Relaxed surfaces of Ge2Se3 (R-3m)

Miller indices refer to the conventional cell with roughly a = 3.8 Å, c = 26.8 Å. A slab's termination, or an adsorbate's site, needn't be the most stable one. Unless it was free, the lattice is the bulk crystal's, which may come from another functional.

A (0001) slab (2 Ge and 3 Se atoms), relaxed in RPBE:
5
Lattice="3.7152 0 0 -1.8576 3.2174 0 0 0 20.2581" pbc="T T F"
Se 0 0 6.902
Ge 1.858 1.072 8.354
Se 0 2.145 10.129
Ge 0 0 11.905
Se 1.858 1.072 13.356

A (0001) slab with O added as an adsorbate (6 Ge, 1 O and 9 Se atoms), relaxed in RPBE with the first 9 atoms held:
16
Lattice="0 6.4349 0 -5.5728 3.2174 0 0 0 20.2581" pbc="T T F"
Se 0 0 5.652
Se -1.858 3.217 5.652
Se -3.715 6.435 5.652
Ge -1.858 1.072 7.104
Ge -3.715 4.29 7.104
Ge 0 4.29 7.104
Se -3.715 2.145 8.879
Se 0 2.145 8.879
Se -1.858 5.362 8.879
Ge -1.784 3.192 10.572
Ge -3.701 6.511 10.572
Ge -0.111 6.371 10.936
Se -2.035 1.18 12.135
Se -5.568 7.3 12.135
Se -3.156 4.613 12.315
O -4.685 3.73 12.495

A (0001) slab with O added as an adsorbate (6 Ge, 1 O and 9 Se atoms), relaxed in RPBE with the first 9 atoms held:
16
Lattice="0 6.4349 0 -5.5728 3.2174 0 0 0 20.2581" pbc="T T F"
Se 0 0 5.652
Se -1.858 3.217 5.652
Se -3.715 6.435 5.652
Ge -1.858 1.072 7.104
Ge -3.715 4.29 7.104
Ge 0 4.29 7.104
Se -3.715 2.145 8.879
Se 0 2.145 8.879
Se -1.858 5.362 8.879
Ge -1.706 3.131 10.644
Ge -0.148 6.35 10.644
Ge -3.714 6.609 10.644
Se -3.713 4.291 11.97
Se -1.856 1.073 12.179
Se -5.572 7.508 12.179
O -3.712 4.292 13.642

A (0001) slab (6 Ge and 9 Se atoms), relaxed in RPBE with the first 9 atoms held:
15
Lattice="0 6.4349 0 -5.5728 3.2174 0 0 0 20.2581" pbc="T T F"
Se 0 0 5.652
Se -1.858 3.217 5.652
Se -3.715 6.435 5.652
Ge -1.858 1.072 7.104
Ge -3.715 4.29 7.104
Ge 0 4.29 7.104
Se -3.715 2.145 8.879
Se 0 2.145 8.879
Se -1.858 5.362 8.879
Ge -5.567 3.221 10.707
Ge -1.852 3.222 10.69
Ge -3.709 6.438 10.69
Se -3.711 4.292 12.15
Se -1.854 1.075 12.152
Se -5.569 7.509 12.152

A (0001) slab (6 Ge and 9 Se atoms), relaxed in RPBE with the first 9 atoms held:
15
Lattice="0 6.4349 0 -5.5728 3.2174 0 0 0 20.2581" pbc="T T F"
Se 0 0 5.652
Se -1.858 3.217 5.652
Se -3.715 6.435 5.652
Ge -1.858 1.072 7.104
Ge -3.715 4.29 7.104
Ge 0 4.29 7.104
Se -3.715 2.145 8.879
Se 0 2.145 8.879
Se -1.858 5.362 8.879
Ge -1.855 3.216 10.507
Ge -3.713 6.437 10.507
Se -2.039 1.179 12.09
Se -3.529 4.397 12.086
Se -5.57 7.296 12.09
Ge -5.569 3.219 13.026
